Relaxed surfaces of KCdP (P63/mmc)

Miller indices refer to the conventional cell with roughly a = 4.4 Å, c = 10.2 Å. A slab's termination, or an adsorbate's site, needn't be the most stable one. Unless it was free, the lattice is the bulk crystal's, which may come from another functional.

A (0001) slab (8 Cd, 8 K and 8 P atoms), relaxed in r2SCAN:
24
Lattice="4.3964 0 0 0 7.6147 0 0 0 35.4646" pbc="T T F"
K 0 0.174 8.156
P 2.198 6.361 10.028
Cd 0 4.995 10.096
Cd 2.198 1.32 10.395
P 0 2.523 10.566
K 2.198 3.873 12.771
K 0 7.549 12.777
P 2.198 1.265 15.249
Cd 0 2.534 15.216
P 0 5.076 15.256
Cd 2.198 6.348 15.283
K 0 0.027 17.742
K 2.198 3.781 17.723
Cd 2.198 1.273 20.249
P 0 2.542 20.216
Cd 0 5.074 20.182
P 2.198 6.346 20.208
K 2.198 3.874 22.688
K 0 7.549 22.694
P 2.198 1.284 24.899
Cd 0 2.488 25.069
P 0 5.061 25.437
Cd 2.198 6.427 25.368
K 2.198 3.633 27.309

A (0001) slab (4 Cd, 4 K and 4 P atoms), relaxed in r2SCAN with the first 6 atoms held:
12
Lattice="4.3964 0 0 -2.1982 3.8074 0 0 0 32.9766" pbc="T T F"
Cd 2.198 1.269 12.756
P 0 2.538 12.756
K 0 0 15.244
P 2.198 1.269 17.732
Cd 0 2.538 17.732
K 0 0 20.22
Cd 0 2.538 7.501
P 2.198 1.269 7.914
K 0 0 10.155
Cd 2.198 1.269 22.747
P 0 2.538 22.86
K 0 0 25.23

A (11-24) slab (14 Cd, 14 K and 14 P atoms), relaxed in r2SCAN:
42
Lattice="7.6147 0 0 0 13.2801 0 0 0 25.4441" pbc="T T F"
K 7.442 0.574 7.452
K 0.172 7.214 7.452
P 1.308 4.27 7.654
P 6.306 10.91 7.654
Cd 6.702 3.69 8.287
Cd 0.913 10.331 8.287
Cd 2.327 2.655 9.263
K 3.788 5.925 9.343
Cd 5.287 9.295 9.263
K 3.827 12.565 9.343
P 4.899 2.641 9.498
P 2.716 9.281 9.498
P 1.231 1.103 10.955
Cd 6.311 1.168 10.988
P 6.384 7.743 10.955
Cd 1.303 7.808 10.988
K 0.078 4.572 11.29
K 7.536 11.212 11.29
K 3.807 3.092 12.722
P 2.567 6.412 12.722
Cd 5.09 6.412 12.722
K 3.807 9.732 12.722
Cd 2.524 13.052 12.722
P 5.047 13.052 12.722
K 7.536 1.612 14.154
K 0.078 8.252 14.154
Cd 1.303 5.016 14.456
P 6.384 5.081 14.489
P 1.231 11.721 14.489
Cd 6.311 11.656 14.456
P 2.716 3.543 15.946
P 4.899 10.183 15.946
K 3.827 0.259 16.102
K 3.788 6.899 16.102
Cd 5.287 3.529 16.181
Cd 2.327 10.169 16.181
Cd 0.913 2.494 17.157
Cd 6.702 9.134 17.157
P 6.306 1.914 17.79
P 1.308 8.554 17.79
K 0.172 5.61 17.992
K 7.442 12.25 17.992

A (11-23) slab (24 Cd, 24 K and 24 P atoms), relaxed in r2SCAN with the first 26 atoms held:
72
Lattice="12.5313 0 0 -4.6272 14.5095 0 0 0 26.5545" pbc="T T F"
K 1.638 0.523 11.445
K -0.675 7.777 11.445
P 10.651 0.733 11.903
Cd 9.109 5.569 11.903
P 8.338 7.987 11.903
Cd 6.795 12.824 11.903
K 5.591 5.779 12.361
K 3.277 13.034 12.361
P 2.843 3.571 12.819
Cd 2.072 5.989 12.819
P 0.53 10.826 12.819
Cd -0.241 13.244 12.819
K -0.675 3.781 13.277
K -2.989 11.036 13.277
Cd 9.109 1.573 13.735
P 8.338 3.991 13.735
Cd 6.795 8.828 13.735
P 6.024 11.246 13.735
K 5.591 1.783 14.193
K 3.277 9.038 14.193
Cd 2.072 1.993 14.652
P 0.53 6.829 14.652
Cd -0.241 9.248 14.652
P -1.784 14.084 14.652
K 9.543 7.039 15.11
K 7.229 14.294 15.11
P -2.671 8.414 7.617
K 0.02 10.066 7.559
K 3.731 1.416 7.786
K 7.22 6.397 7.769
P 0.513 1.463 8.058
K 5.249 13.416 8.561
Cd 10.494 6.374 8.663
Cd -3.989 13.667 8.679
P 2.725 11.433 8.828
P 5.091 4.208 8.852
K 1.239 4.422 9.087
Cd 3.965 6.202 9.578
Cd 1.42 13.291 9.592
Cd 8.932 9.309 9.767
Cd 11.433 2.073 9.893
P 8.071 11.728 10.021
P 10.746 4.559 10.233
K 7.842 2.609 10.484
K 5.443 9.757 10.511
Cd 1.892 10.137 10.817
Cd 4.247 2.922 10.861
P 5.11 0.472 11.043
P 2.784 7.698 11.048
P 6.083 7.118 15.507
P 3.758 14.345 15.511
Cd 6.975 4.68 15.737
Cd 4.62 11.895 15.694
K 3.424 5.06 16.044
K 1.026 12.208 16.071
P -1.879 10.258 16.322
P 0.796 3.088 16.534
Cd -2.566 12.744 16.662
Cd -0.065 5.508 16.788
Cd 7.448 1.526 16.963
Cd 4.902 8.615 16.977
K 7.629 10.395 17.467
P 6.143 3.383 17.727
P 3.776 10.609 17.702
Cd 0.325 1.149 17.875
Cd -1.627 8.443 17.891
K 3.619 1.401 17.993
P -4.177 13.354 18.497
K 1.647 8.42 18.786
K 5.136 13.401 18.768
P -0.992 6.402 18.937
K 8.847 4.751 18.995
